Relaxed point defects in Sb3O4F7 (P21/m)

Each is one defect in a periodic cell, named by the atoms that it adds and removes. Nearby atoms may have rearranged, and its site needn't be the most stable one. Unless it was free, the lattice is the bulk crystal's, which may come from another functional.

F in place of one Sb atom (F85O48Sb35, charge -4), loosely relaxed in r2SCAN+rVV10:
168
Lattice="0 -11.7284 0 -13.4061 0 -0.0001 4.4015 0 -14.6257" pbc="T T T"
O -8.157 -0.935 -14.523
O -1.513 -8.87 -14.35
O -8.219 -8.751 -14.379
O -1.457 -4.951 -14.416
O -1.426 -1.053 -14.403
Sb -1.078 -6.96 -14.258
Sb -7.745 -6.791 -14.266
Sb -1.006 -3 -14.302
Sb -7.736 -2.926 -14.321
Sb -1.001 -10.777 -14.214
Sb -7.76 -10.731 -14.171
O -8.325 -4.851 -14.205
F -5.943 -3.03 -13.771
F 0.794 -10.785 -13.653
F 0.721 -6.914 -13.692
F 0.792 -2.955 -13.742
F -5.985 -10.92 -13.563
F -6.107 -6.364 -13.456
F -4.009 -9.005 -13.286
O 2.495 -4.96 -13.228
F -3.918 -4.869 -13.19
F -3.918 -1.089 -13.184
O 2.842 -0.801 -13.16
O 2.756 -8.917 -13.13
O -8.364 -7.113 -12.469
F -1.592 -6.852 -12.464
F -1.566 -3.011 -12.522
O -8.133 -2.618 -12.469
F -1.512 -10.864 -12.421
O -8.354 -10.697 -12.385
F 0.353 -1.058 -11.919
F 0.313 -8.808 -11.85
F 0.301 -4.873 -11.741
Sb 2.116 -8.784 -11.368
Sb 2.135 -4.876 -11.407
Sb 2.147 -0.975 -11.417
O 2.653 -2.924 -11.345
O 2.586 -6.833 -11.197
O 2.554 -10.75 -11.109
O -9.21 -4.88 -10.983
F -2.592 -8.817 -10.749
Sb -8.786 -6.834 -10.668
F -2.57 -4.889 -10.728
Sb -8.75 -2.921 -10.721
O -9.305 -0.966 -10.681
F -2.583 -1.016 -10.719
Sb -8.851 -10.74 -10.557
O -9.336 -8.791 -10.64
F -6.998 -6.784 -10.146
F -6.997 -2.923 -10.092
F -0.219 -10.801 -9.974
F -7.065 -10.743 -10.036
F -0.189 -6.808 -9.964
F -0.227 -2.951 -9.947
F 1.604 -8.769 -9.56
F 1.801 -4.829 -9.563
F 1.639 -1.07 -9.611
F -4.925 -8.774 -9.524
F -4.923 -4.881 -9.544
F -4.934 -0.955 -9.526
Sb -3.151 -8.802 -8.97
Sb -3.16 -4.894 -8.962
F -9.434 -3.107 -9.005
Sb -3.167 -0.981 -8.95
F -9.407 -6.704 -8.913
O -2.687 -10.756 -8.843
F -9.482 -10.732 -8.793
O -2.676 -6.847 -8.847
O -2.699 -2.938 -8.815
O -1.158 -8.805 -8.388
O -1.182 -4.897 -8.338
O -1.185 -0.986 -8.34
Sb -0.694 -10.762 -8.158
F -7.693 -8.727 -8.205
Sb -0.69 -6.85 -8.158
F -7.66 -4.863 -8.167
Sb -0.713 -2.94 -8.137
F -7.855 -0.885 -8.091
F 1.082 -10.769 -7.661
F 1.075 -6.863 -7.612
F 1.046 -2.973 -7.589
F -5.327 -10.694 -7.532
F -5.418 -6.79 -7.54
F -5.45 -2.887 -7.53
F -3.582 -8.759 -7.153
F -3.617 -4.882 -7.151
F -10.123 -1.776 -7.116
F -3.612 -0.969 -7.136
F -10.061 -8.621 -7.035
F -10.085 -4.916 -7.023
F -1.473 -10.732 -6.467
F -1.43 -6.9 -6.453
Sb -8.317 -8.769 -6.42
Sb -8.341 -4.802 -6.409
F -1.455 -2.939 -6.43
Sb -8.7 -0.81 -6.399
O -7.74 -10.678 -6.326
O -7.854 -6.801 -6.275
O -7.891 -2.867 -6.26
F -10.068 -11.219 -6.246
F 0.219 -4.945 -5.877
F 0.276 -0.875 -5.871
F 0.361 -8.952 -5.792
O -6.302 -8.736 -5.843
O -6.34 -4.829 -5.838
O -6.352 -0.906 -5.818
Sb -5.839 -10.74 -5.711
Sb -5.878 -6.778 -5.709
Sb -5.952 -2.816 -5.705
F -4.053 -10.708 -5.187
F -4.089 -6.784 -5.206
F -4.158 -2.888 -5.201
F -10.688 -6.803 -5.134
F -10.602 -3.146 -5.139
F -8.824 -8.858 -4.626
F -8.761 -4.92 -4.593
F -1.917 -8.659 -4.508
F -2.087 -4.921 -4.47
F -1.94 -1.184 -4.488
F -8.753 -1.003 -4.544
Sb -0.141 -8.921 -3.951
O 0.191 -6.829 -3.958
Sb -0.27 -4.922 -4.037
O 0.21 -3.017 -4.037
Sb -0.14 -0.938 -4.008
F -6.357 -10.652 -3.914
F -6.387 -6.779 -3.915
F -6.435 -2.907 -3.899
O -0.282 -10.798 -3.679
O -11.633 -1.127 -3.647
O -11.66 -8.763 -3.457
O -11.666 -4.928 -3.523
Sb -11.217 -2.97 -3.367
Sb -11.234 -6.901 -3.323
F -9.42 -6.837 -2.84
F -9.429 -2.999 -2.783
O -0.768 -8.514 -2.154
O -0.684 -4.791 -2.156
O -0.692 -1.321 -2.172
F -11.281 -11.269 -2.131
F -7.16 -8.63 -2.099
F -7.281 -4.952 -2.142
F -7.306 -0.98 -2.147
F -9.116 -10.17 -1.494
O -11.781 -6.585 -1.47
O -11.768 -3.108 -1.515
F -4.869 -2.997 -1.462
F -4.858 -10.798 -1.376
F -4.91 -6.909 -1.41
O -11.632 -10.145 -1.321
F -3.039 -4.913 -0.952
F -9.645 -4.924 -0.901
F -3.048 -8.851 -0.799
F -9.643 -1.095 -0.837
F -3.032 -0.967 -0.845
F -9.749 -8.002 -0.567
Sb -8.088 -8.928 -0.509
Sb -1.221 -8.762 -0.365
Sb -7.857 -4.968 -0.373
Sb -1.251 -4.868 -0.377
Sb -7.836 -1.015 -0.365
Sb -1.205 -0.964 -0.414
O -0.721 -10.733 -0.315
O -7.376 -2.987 -0.279
O -7.424 -6.903 -0.17
O -7.306 -10.845 -0.137
O -0.788 -6.806 -0.132
O -0.792 -2.915 -0.054

F in place of one Sb atom (F85O48Sb35, charge -1, atomic moments summing to 2.6 μB), loosely relaxed in r2SCAN+rVV10:
168
Lattice="0 -11.7284 0 -13.4061 0 -0.0001 4.4015 0 -14.6257" pbc="T T T"
O -8.234 -8.754 -14.556
O -8.238 -0.909 -14.587
O -1.556 -4.954 -14.466
O -1.663 -8.869 -14.397
O -1.557 -1.044 -14.426
Sb -7.861 -10.692 -14.252
Sb -1.179 -6.961 -14.298
Sb -1.101 -2.996 -14.326
Sb -7.814 -2.886 -14.27
Sb -1.132 -10.774 -14.246
Sb -7.758 -6.77 -14.248
O -8.358 -4.813 -14.231
F 0.632 -6.907 -13.76
F -6.007 -2.972 -13.806
F 0.705 -2.98 -13.781
F -6.077 -10.797 -13.713
F 0.66 -10.763 -13.662
F -6.157 -6.275 -13.419
F -4.139 -8.997 -13.229
F -3.993 -4.864 -13.203
O 2.488 -4.946 -13.225
F -4.073 -1.068 -13.208
O 2.748 -8.926 -13.132
O 2.796 -0.76 -13.134
F -1.655 -10.854 -12.458
O -8.421 -10.688 -12.461
O -8.414 -7.148 -12.499
F -1.676 -6.866 -12.503
F -1.643 -3.018 -12.546
O -8.201 -2.58 -12.439
F 0.3 -8.78 -11.85
F 0.324 -1.07 -11.9
F 0.266 -4.887 -11.757
Sb 2.094 -8.782 -11.357
Sb 2.09 -4.873 -11.404
Sb 2.107 -0.962 -11.376
O 2.617 -2.916 -11.302
O 2.576 -6.83 -11.204
O 2.543 -10.739 -11.094
O -9.248 -4.87 -10.952
O -9.346 -8.79 -10.657
F -2.512 -8.813 -10.747
Sb -8.81 -6.832 -10.68
F -2.496 -4.907 -10.707
Sb -8.801 -2.913 -10.674
F -2.504 -1.05 -10.734
O -9.333 -0.955 -10.678
Sb -8.844 -10.734 -10.606
F -7.036 -10.751 -10.174
F -7.015 -6.774 -10.199
F -7.035 -3.017 -10.104
F -0.152 -10.791 -10.027
F -0.14 -6.809 -9.975
F -0.156 -2.984 -9.973
F 1.79 -4.846 -9.554
F 1.623 -1.053 -9.565
F -4.858 -8.806 -9.518
F 1.611 -8.763 -9.542
F -4.858 -4.907 -9.503
F -4.859 -1 -9.519
Sb -3.081 -8.817 -8.977
Sb -3.085 -1.003 -8.968
F -9.388 -6.742 -8.899
Sb -3.088 -4.91 -8.945
F -9.451 -3.002 -8.916
O -2.605 -10.774 -8.843
F -9.361 -10.747 -8.802
O -2.605 -6.863 -8.808
O -2.615 -2.956 -8.787
O -1.089 -8.821 -8.375
O -1.096 -0.999 -8.354
F -7.642 -8.763 -8.263
O -1.106 -4.908 -8.303
F -7.647 -1.022 -8.274
Sb -0.611 -10.773 -8.209
Sb -0.616 -6.863 -8.165
F -7.639 -4.886 -8.229
Sb -0.623 -2.954 -8.162
F 1.162 -10.778 -7.677
F -5.355 -10.761 -7.57
F 1.149 -6.87 -7.608
F 1.138 -2.91 -7.592
F -5.359 -6.839 -7.545
F -5.354 -2.957 -7.543
F -3.543 -8.822 -7.161
F -3.554 -0.985 -7.154
F -3.553 -4.912 -7.128
F -10.05 -8.816 -7.026
F -10.071 -4.893 -7.002
F -10.046 -0.937 -7.027
F -1.274 -10.78 -6.464
Sb -8.275 -8.794 -6.496
Sb -8.296 -4.893 -6.475
Sb -8.27 -0.984 -6.504
O -7.79 -10.755 -6.361
F -1.291 -6.935 -6.429
F -1.291 -2.901 -6.42
O -7.802 -6.841 -6.337
O -7.802 -2.94 -6.347
O -6.273 -8.8 -5.909
O -6.298 -4.891 -5.858
O -6.272 -0.982 -5.912
F 0.327 -4.918 -5.824
Sb -5.798 -10.754 -5.746
Sb -5.809 -6.844 -5.723
Sb -5.813 -2.939 -5.724
F 0.609 -9.017 -5.596
F 0.656 -0.779 -5.559
F -4.027 -10.764 -5.197
F -4.038 -6.853 -5.178
F -4.044 -2.945 -5.169
F -10.614 -2.818 -5.145
F -10.685 -6.98 -5.029
F -10.58 -10.807 -4.912
F -8.696 -8.795 -4.683
F -8.781 -4.889 -4.67
F -1.905 -1.067 -4.665
F -8.691 -1.002 -4.689
F -1.861 -8.798 -4.641
F -2.036 -4.918 -4.506
F -6.382 -10.752 -3.979
F -6.4 -6.863 -3.961
Sb -0.24 -4.912 -4.023
O 0.285 -2.96 -4.013
F -6.412 -2.916 -3.962
Sb -0.161 -8.919 -3.876
O 0.248 -6.841 -3.909
Sb -0.214 -0.926 -3.893
F -9.955 -10.767 -3.64
O -11.597 -4.914 -3.554
O -0.13 -10.797 -3.455
Sb -11.164 -3.003 -3.363
Sb -11.204 -6.892 -3.219
O -11.699 -8.785 -3.142
O -11.692 -1.098 -3.078
F -9.393 -6.82 -2.763
F -9.394 -3.003 -2.78
O -0.976 -8.474 -2.19
F -7.414 -4.951 -2.171
O -0.655 -4.733 -2.16
O -0.959 -1.354 -2.182
F -7.465 -0.976 -2.175
F -7.463 -8.735 -2.13
O -11.634 -10.599 -1.635
F -5.035 -6.936 -1.459
O -11.839 -6.469 -1.451
O -11.855 -3.009 -1.538
F -4.967 -2.985 -1.488
F -4.982 -10.801 -1.405
F -9.454 -10.147 -1.344
F -3.048 -4.932 -1.016
F -9.753 -4.875 -0.905
F -9.777 -1.063 -0.883
F -3.144 -8.871 -0.78
F -3.149 -0.932 -0.783
F -9.911 -7.974 -0.498
O -0.76 -10.709 -0.407
Sb -8.232 -8.918 -0.446
Sb -1.325 -8.716 -0.365
Sb -7.955 -4.962 -0.388
Sb -1.289 -4.855 -0.383
Sb -7.963 -1.024 -0.38
Sb -1.323 -0.957 -0.376
O -7.481 -2.984 -0.298
O -7.458 -10.835 -0.19
O -7.542 -6.909 -0.206
O -0.805 -6.787 -0.152
O -0.846 -2.893 -0.055

F in place of one Sb atom (F85O48Sb35, charge -3, atomic moments summing to 0.9 μB), loosely relaxed in r2SCAN+rVV10:
168
Lattice="0 -11.7284 0 -13.4061 0 -0.0001 4.4015 0 -14.6257" pbc="T T T"
O -8.181 -8.811 -14.464
O -8.159 -0.955 -14.505
O -1.524 -8.868 -14.367
O -1.46 -4.956 -14.43
O -1.431 -1.055 -14.416
Sb -1.078 -6.96 -14.272
Sb -7.703 -6.819 -14.266
Sb -7.737 -2.951 -14.277
Sb -1.005 -3.006 -14.311
Sb -1.013 -10.773 -14.24
O -8.315 -4.874 -14.221
Sb -7.813 -10.756 -14.143
F 0.799 -2.962 -13.766
F -5.989 -10.81 -13.719
F 0.788 -10.804 -13.685
F 0.732 -6.936 -13.728
F -5.943 -3.045 -13.749
F -6.103 -6.279 -13.45
F -3.996 -9.01 -13.246
F -3.915 -4.866 -13.185
O 2.517 -4.949 -13.236
F -3.931 -1.069 -13.178
O 2.817 -8.956 -13.131
O 2.859 -0.821 -13.138
O -8.313 -7.182 -12.48
F -1.572 -6.859 -12.474
F -1.554 -3.018 -12.53
F -1.514 -10.872 -12.446
O -8.148 -2.644 -12.442
O -8.267 -10.75 -12.324
F 0.333 -8.825 -11.894
F 0.358 -1.075 -11.932
F 0.307 -4.895 -11.771
Sb 2.125 -8.804 -11.379
Sb 2.135 -4.898 -11.414
Sb 2.141 -0.996 -11.397
O 2.645 -2.943 -11.326
O 2.606 -6.855 -11.242
O 2.561 -10.766 -11.109
O -9.21 -4.902 -10.998
F -2.595 -8.811 -10.747
Sb -8.777 -6.853 -10.682
F -2.578 -4.894 -10.732
Sb -8.763 -2.943 -10.688
O -9.319 -0.986 -10.652
F -2.588 -1.01 -10.73
O -9.332 -8.81 -10.639
Sb -8.856 -10.76 -10.511
F -6.995 -6.746 -10.158
F -7.013 -2.916 -10.061
F -0.216 -10.787 -10.009
F -7.083 -10.745 -9.96
F -0.193 -6.82 -9.982
F -0.223 -2.968 -9.982
F 1.6 -8.769 -9.576
F 1.795 -4.879 -9.574
F 1.613 -1.082 -9.599
F -4.933 -8.754 -9.518
F -4.93 -4.866 -9.542
F -4.938 -0.944 -9.529
Sb -3.158 -8.796 -8.971
Sb -3.166 -4.889 -8.965
F -9.465 -3.141 -8.982
Sb -3.17 -0.978 -8.961
O -2.685 -10.751 -8.85
F -9.414 -6.695 -8.933
F -9.525 -10.737 -8.761
O -2.677 -6.842 -8.843
O -2.695 -2.934 -8.827
O -1.16 -8.801 -8.389
O -1.177 -0.983 -8.368
O -1.18 -4.892 -8.348
Sb -0.693 -10.757 -8.194
F -7.712 -8.695 -8.21
Sb -0.69 -6.845 -8.176
F -7.664 -4.853 -8.164
Sb -0.709 -2.938 -8.173
F -7.863 -0.87 -8.09
F 1.08 -10.792 -7.681
F 1.073 -6.85 -7.619
F 1.05 -2.971 -7.619
F -5.323 -10.672 -7.532
F -5.418 -6.757 -7.531
F -5.447 -2.867 -7.518
F -3.576 -8.745 -7.15
F -3.608 -4.861 -7.151
F -10.114 -1.758 -7.118
F -3.601 -0.956 -7.143
F -10.069 -8.621 -7.023
F -10.091 -4.869 -6.993
F -1.433 -10.759 -6.481
F -1.402 -6.878 -6.455
Sb -8.319 -8.742 -6.419
Sb -8.335 -4.781 -6.404
F -1.422 -2.917 -6.45
Sb -8.696 -0.787 -6.391
O -7.751 -10.652 -6.335
O -7.861 -6.776 -6.262
O -7.889 -2.846 -6.255
F -10.084 -11.227 -6.188
O -6.304 -8.711 -5.852
F 0.252 -4.895 -5.859
F 0.381 -8.958 -5.798
O -6.345 -4.807 -5.821
O -6.358 -0.882 -5.819
F 0.328 -0.915 -5.819
Sb -5.845 -10.717 -5.714
Sb -5.877 -6.755 -5.7
Sb -5.951 -2.79 -5.694
F -4.059 -10.679 -5.183
F -4.088 -6.749 -5.196
F -4.156 -2.857 -5.189
F -10.669 -6.798 -5.12
F -10.644 -3.014 -5.098
F -8.821 -8.835 -4.621
F -8.802 -4.873 -4.593
F -1.911 -8.673 -4.514
F -2.07 -4.869 -4.458
F -2.006 -1.194 -4.484
F -8.74 -0.992 -4.533
Sb -0.136 -8.92 -3.97
O 0.206 -6.826 -3.957
Sb -0.257 -4.918 -4.036
O 0.241 -2.984 -3.99
Sb -0.218 -0.947 -4.006
F -6.37 -10.623 -3.921
F -6.393 -6.767 -3.909
F -6.436 -2.884 -3.89
O -0.218 -10.808 -3.703
O -11.629 -1.082 -3.621
O -11.645 -4.922 -3.517
O -11.659 -8.768 -3.449
Sb -11.214 -6.908 -3.316
Sb -11.198 -3.001 -3.306
F -9.416 -6.837 -2.794
F -9.409 -2.982 -2.76
F -11.106 -11.381 -2.156
O -0.767 -8.571 -2.164
O -0.642 -4.787 -2.156
O -0.664 -1.28 -2.156
F -7.241 -8.623 -2.091
F -7.314 -4.94 -2.144
F -7.344 -0.983 -2.149
O -11.799 -10.386 -1.481
O -11.807 -6.597 -1.48
O -11.767 -3.039 -1.485
F -4.867 -3.011 -1.471
F -4.866 -10.81 -1.4
F -9.213 -10.116 -1.428
F -4.932 -6.921 -1.43
F -3.012 -4.965 -0.988
F -9.659 -4.908 -0.896
F -3.025 -0.988 -0.861
F -3.055 -8.873 -0.813
F -9.647 -1.12 -0.811
Sb -8.114 -8.908 -0.471
F -9.795 -7.984 -0.476
Sb -1.236 -8.771 -0.375
Sb -7.866 -4.964 -0.369
Sb -1.237 -4.899 -0.384
Sb -7.834 -1.02 -0.356
Sb -1.215 -0.998 -0.387
O -0.732 -10.757 -0.293
O -7.379 -2.988 -0.272
O -7.323 -10.839 -0.164
O -7.438 -6.9 -0.161
O -0.763 -6.837 -0.129
O -0.781 -2.934 -0.067

O in place of one Sb atom (F84O49Sb35, charge +1), loosely relaxed in r2SCAN+rVV10:
168
Lattice="0 -11.7284 0 -13.4061 0 -0.0001 4.4015 0 -14.6257" pbc="T T T"
O -1.462 -8.829 -14.579
O -1.476 -4.873 -14.598
Sb -1.014 -6.78 -14.514
Sb -1.042 -2.903 -14.476
O -8.21 -8.792 -14.404
O -8.242 -0.979 -14.36
Sb -7.743 -6.827 -14.255
O -8.26 -4.878 -14.339
Sb -7.748 -2.931 -14.261
Sb -7.739 -10.755 -14.24
F 0.776 -6.838 -13.929
F 0.769 -2.895 -13.929
F -5.974 -6.719 -13.674
F -5.977 -3.004 -13.684
F -6.01 -10.752 -13.542
O -1.161 -11.003 -13.401
F 0.232 -10.817 -13.434
F -3.922 -4.897 -13.318
F -3.868 -8.604 -13.187
O 2.658 -4.898 -13.163
F -3.808 -1.122 -13.213
O 2.57 -0.786 -13.158
O 2.613 -8.97 -13.149
F -1.553 -7.001 -12.744
F -1.547 -2.933 -12.682
O -8.485 -10.731 -12.495
O -8.335 -6.951 -12.459
O -8.339 -2.867 -12.461
F -1.544 -10.787 -12.094
F 0.306 -4.919 -11.859
F 0.312 -8.761 -11.791
F 0.3 -1.08 -11.764
Sb 2.097 -4.899 -11.359
Sb 2.11 -8.803 -11.318
Sb 2.106 -0.997 -11.32
O 2.6 -6.852 -11.222
O 2.6 -2.946 -11.232
O 2.559 -10.764 -11.086
O -9.283 -4.898 -10.798
O -9.294 -0.99 -10.759
O -9.299 -8.807 -10.728
F -2.496 -8.835 -10.682
F -2.501 -4.913 -10.684
F -2.516 -1.009 -10.671
Sb -8.812 -10.764 -10.619
Sb -8.798 -6.848 -10.622
Sb -8.798 -2.948 -10.624
F -7.001 -10.78 -10.221
F -7.015 -6.824 -10.117
F -7.015 -2.961 -10.12
F -0.14 -10.779 -9.927
F -0.167 -6.841 -9.94
F -0.173 -2.978 -9.929
F -4.869 -8.817 -9.513
F 1.68 -8.764 -9.497
F -4.88 -4.903 -9.503
F 1.699 -4.898 -9.533
F -4.883 -0.991 -9.477
F 1.702 -1.047 -9.494
Sb -3.112 -8.815 -8.919
F -9.443 -6.832 -8.867
Sb -3.117 -4.908 -8.927
F -9.449 -2.955 -8.872
Sb -3.119 -1.001 -8.905
F -9.361 -10.775 -8.831
O -2.628 -10.772 -8.772
O -2.633 -6.865 -8.772
O -2.639 -2.952 -8.752
F -7.686 -8.797 -8.258
O -1.123 -8.818 -8.296
O -1.136 -4.908 -8.273
O -1.127 -0.997 -8.285
F -7.702 -4.889 -8.237
F -7.682 -1.007 -8.245
Sb -0.65 -10.772 -8.116
Sb -0.65 -6.86 -8.129
Sb -0.655 -2.955 -8.117
F 1.117 -10.769 -7.571
F 1.113 -6.859 -7.567
F 1.108 -2.945 -7.556
F -5.413 -10.766 -7.548
F -5.414 -6.848 -7.538
F -5.41 -2.943 -7.522
F -3.592 -8.815 -7.109
F -3.596 -4.914 -7.115
F -3.586 -0.987 -7.092
F -10.105 -8.812 -7.049
F -10.12 -4.891 -7.02
F -10.107 -0.98 -7.039
Sb -8.339 -8.803 -6.496
Sb -8.35 -4.891 -6.474
Sb -8.34 -0.982 -6.486
F -1.332 -10.759 -6.371
F -1.318 -6.885 -6.375
F -1.321 -2.931 -6.363
O -7.859 -10.757 -6.334
O -7.869 -6.847 -6.338
O -7.87 -2.937 -6.322
O -6.351 -8.802 -5.888
O -6.364 -4.892 -5.855
O -6.354 -0.98 -5.865
F 0.391 -4.896 -5.769
Sb -5.864 -10.755 -5.728
F 0.432 -8.854 -5.716
Sb -5.876 -6.847 -5.722
Sb -5.876 -2.937 -5.706
F 0.403 -0.936 -5.724
F -4.089 -10.762 -5.185
F -4.109 -6.848 -5.158
F -10.749 -10.745 -5.08
F -10.665 -6.879 -5.081
F -10.666 -2.915 -5.09
F -4.107 -2.949 -5.147
F -8.822 -8.81 -4.686
F -8.837 -4.898 -4.664
F -8.831 -0.961 -4.677
F -1.989 -8.835 -4.472
F -1.99 -4.901 -4.445
F -1.998 -0.958 -4.444
Sb -0.208 -8.796 -3.958
F -6.477 -6.867 -3.96
Sb -0.192 -4.888 -3.99
Sb -0.209 -0.983 -3.956
F -6.418 -10.726 -3.95
O 0.306 -6.839 -3.893
F -6.479 -2.917 -3.946
O 0.306 -2.938 -3.894
O 0.257 -10.754 -3.737
O -11.578 -4.887 -3.457
O -11.605 -8.799 -3.366
O -11.598 -0.979 -3.404
Sb -11.111 -6.843 -3.265
Sb -11.105 -2.933 -3.271
Sb -11.113 -10.754 -3.247
F -9.309 -10.73 -2.811
F -9.323 -6.864 -2.759
F -9.312 -2.919 -2.781
F -7.395 -4.912 -2.293
F -7.522 -8.82 -2.184
F -7.426 -0.844 -2.226
O -0.674 -8.633 -2.132
O -0.599 -4.876 -2.128
O -0.644 -1.14 -2.115
F -4.869 -6.887 -1.661
F -4.877 -2.966 -1.633
O -11.748 -6.757 -1.475
O -11.735 -2.955 -1.477
O -11.564 -10.802 -1.406
F -5.327 -9.553 -1.051
F -9.739 -4.885 -0.965
F -3.013 -4.893 -0.991
F -2.983 -8.966 -0.919
F -3.012 -0.715 -0.944
F -9.837 -8.682 -0.779
F -9.712 -1.073 -0.827
Sb -7.916 -4.876 -0.51
Sb -8.003 -8.849 -0.39
O -7.411 -6.846 -0.398
Sb -1.256 -4.881 -0.356
O -7.435 -2.941 -0.413
Sb -7.878 -0.888 -0.414
O -0.694 -10.747 -0.322
Sb -1.226 -8.8 -0.326
Sb -1.263 -0.96 -0.332
O -0.779 -6.839 -0.152
O -7.808 -10.721 -0.14
O -0.798 -2.922 -0.15
O -5.869 -0.99 -0.106

O in place of one Sb atom (F84O49Sb35, charge -1), loosely relaxed in r2SCAN+rVV10:
168
Lattice="0 -11.7284 0 -13.4061 0 -0.0001 4.4015 0 -14.6257" pbc="T T T"
O -1.507 -4.864 -14.611
Sb -3.524 -1.041 -14.564
F 0.568 -10.649 -14.402
O -8.25 -4.887 -14.42
O -8.222 -0.978 -14.427
Sb -7.771 -10.746 -14.273
O -8.263 -8.788 -14.34
Sb -7.756 -6.83 -14.278
Sb -1.039 -6.816 -14.331
Sb -7.753 -2.943 -14.272
O -1.522 -8.674 -14.241
Sb -1.133 -2.93 -14.171
O -3.462 -10.727 -14.083
O -1.695 -1.105 -13.938
F 0.772 -6.777 -13.76
F -5.981 -6.7 -13.741
F -5.992 -3.164 -13.708
F 0.685 -2.951 -13.643
F -6.076 -10.684 -13.499
F -4.016 -4.988 -13.347
O 2.527 -9.001 -13.244
O 2.737 -4.832 -13.168
O 2.623 -0.865 -13.2
F -4.052 -8.336 -13.014
F -4.281 -1.298 -12.866
F -3.035 -10.693 -12.719
F -1.619 -6.557 -12.568
O -8.537 -10.816 -12.535
O -8.266 -6.829 -12.454
O -8.315 -2.845 -12.464
F -1.691 -3.333 -12.432
F 0.274 -0.902 -11.862
F 0.263 -8.811 -11.845
F 0.298 -4.924 -11.843
Sb 2.07 -8.8 -11.413
Sb 2.095 -4.891 -11.401
Sb 2.07 -0.977 -11.392
O 2.581 -6.85 -11.289
O 2.562 -2.93 -11.228
O 2.524 -10.752 -11.131
O -9.325 -8.798 -10.82
O -9.318 -4.887 -10.774
Sb -8.853 -10.755 -10.677
F -2.51 -8.824 -10.678
Sb -8.834 -6.846 -10.661
F -2.62 -4.949 -10.677
Sb -8.841 -2.929 -10.652
O -9.348 -0.979 -10.737
F -2.488 -0.965 -10.699
F -7.044 -10.753 -10.239
F -7.069 -6.846 -10.073
F -7.064 -2.96 -10.102
F -0.202 -10.743 -9.976
F -0.208 -6.849 -9.976
F -0.194 -2.951 -10
F 1.661 -8.742 -9.579
F 1.669 -4.913 -9.572
F 1.618 -1.019 -9.568
F -4.885 -8.796 -9.475
F -4.874 -0.997 -9.513
F -4.932 -4.887 -9.395
F -9.377 -10.726 -8.874
Sb -3.115 -8.804 -8.918
F -9.484 -6.849 -8.901
Sb -3.142 -4.898 -8.9
F -9.453 -2.953 -8.877
Sb -3.108 -0.988 -8.943
O -2.643 -10.76 -8.762
O -2.64 -2.942 -8.791
O -2.65 -6.854 -8.746
O -1.127 -8.803 -8.3
O -1.134 -4.895 -8.323
O -1.122 -0.986 -8.319
Sb -0.644 -10.758 -8.158
F -7.68 -8.771 -8.228
Sb -0.649 -6.846 -8.158
F -7.682 -4.901 -8.188
Sb -0.643 -2.944 -8.183
F -7.684 -0.996 -8.249
F 1.131 -10.753 -7.635
F 1.121 -6.842 -7.616
F 1.125 -2.949 -7.637
F -5.4 -10.75 -7.548
F -5.398 -6.821 -7.47
F -5.403 -2.963 -7.494
F -3.582 -8.803 -7.101
F -3.553 -4.883 -7.072
F -3.587 -0.993 -7.13
F -10.105 -8.791 -7.011
F -10.107 -4.887 -6.993
F -10.1 -0.982 -7.03
Sb -8.335 -8.798 -6.472
Sb -8.331 -0.977 -6.489
F -1.298 -10.762 -6.402
F -1.297 -6.839 -6.398
Sb -8.343 -4.886 -6.435
F -1.294 -2.932 -6.425
O -7.848 -10.752 -6.346
O -7.86 -6.841 -6.284
O -7.854 -2.933 -6.304
O -6.337 -8.8 -5.869
O -6.332 -0.975 -5.896
F 0.419 -8.817 -5.781
O -6.355 -4.886 -5.787
F 0.472 -4.88 -5.778
F 0.46 -0.972 -5.773
Sb -5.857 -10.753 -5.729
Sb -5.874 -6.846 -5.657
Sb -5.866 -2.926 -5.678
F -4.083 -10.755 -5.18
F -10.668 -10.769 -5.094
F -10.591 -6.826 -5.076
F -4.104 -6.834 -5.099
F -10.603 -2.93 -5.068
F -4.092 -2.939 -5.131
F -8.783 -8.824 -4.657
F -8.773 -0.961 -4.673
F -8.812 -4.873 -4.621
F -1.941 -8.799 -4.456
F -1.915 -4.87 -4.536
F -1.927 -0.973 -4.53
F -6.438 -10.76 -3.964
Sb -0.139 -8.79 -3.989
Sb -0.134 -4.888 -4
Sb -0.146 -0.982 -3.996
F -6.476 -6.921 -3.899
O 0.364 -6.837 -3.927
O 0.353 -2.939 -3.9
F -6.452 -2.833 -3.916
O 0.327 -10.75 -3.847
O -11.529 -8.797 -3.487
O -11.531 -4.887 -3.425
O -11.552 -0.974 -3.431
Sb -11.074 -10.749 -3.257
Sb -11.059 -6.848 -3.256
Sb -11.062 -2.924 -3.247
F -9.278 -10.775 -2.824
F -9.267 -6.949 -2.768
F -9.277 -2.789 -2.744
F -7.396 -4.79 -2.31
O -0.656 -4.949 -2.182
O -0.61 -1.031 -2.177
O -0.505 -8.732 -2.142
F -4.517 -10.629 -1.912
F -7.351 -9.353 -1.804
F -7.393 -0.497 -1.65
O -11.718 -6.896 -1.491
F -4.852 -6.827 -1.488
O -11.715 -2.928 -1.483
O -11.552 -10.691 -1.426
F -5.004 -2.744 -1.336
F -2.933 -8.598 -1.119
F -9.727 -4.902 -1.07
F -3.018 -4.81 -0.955
F -2.961 -1.132 -1.023
F -9.604 -8.779 -0.689
O -4.883 -11.106 -0.636
F -9.709 -0.979 -0.6
O -7.43 -6.798 -0.472
Sb -7.916 -4.89 -0.521
O -0.739 -10.752 -0.352
Sb -1.233 -8.783 -0.39
Sb -1.244 -4.882 -0.381
Sb -1.223 -0.985 -0.382
O -7.544 -2.97 -0.265
O -0.776 -6.838 -0.168
O -0.75 -2.932 -0.222
Sb -7.8 -8.726 -0.101
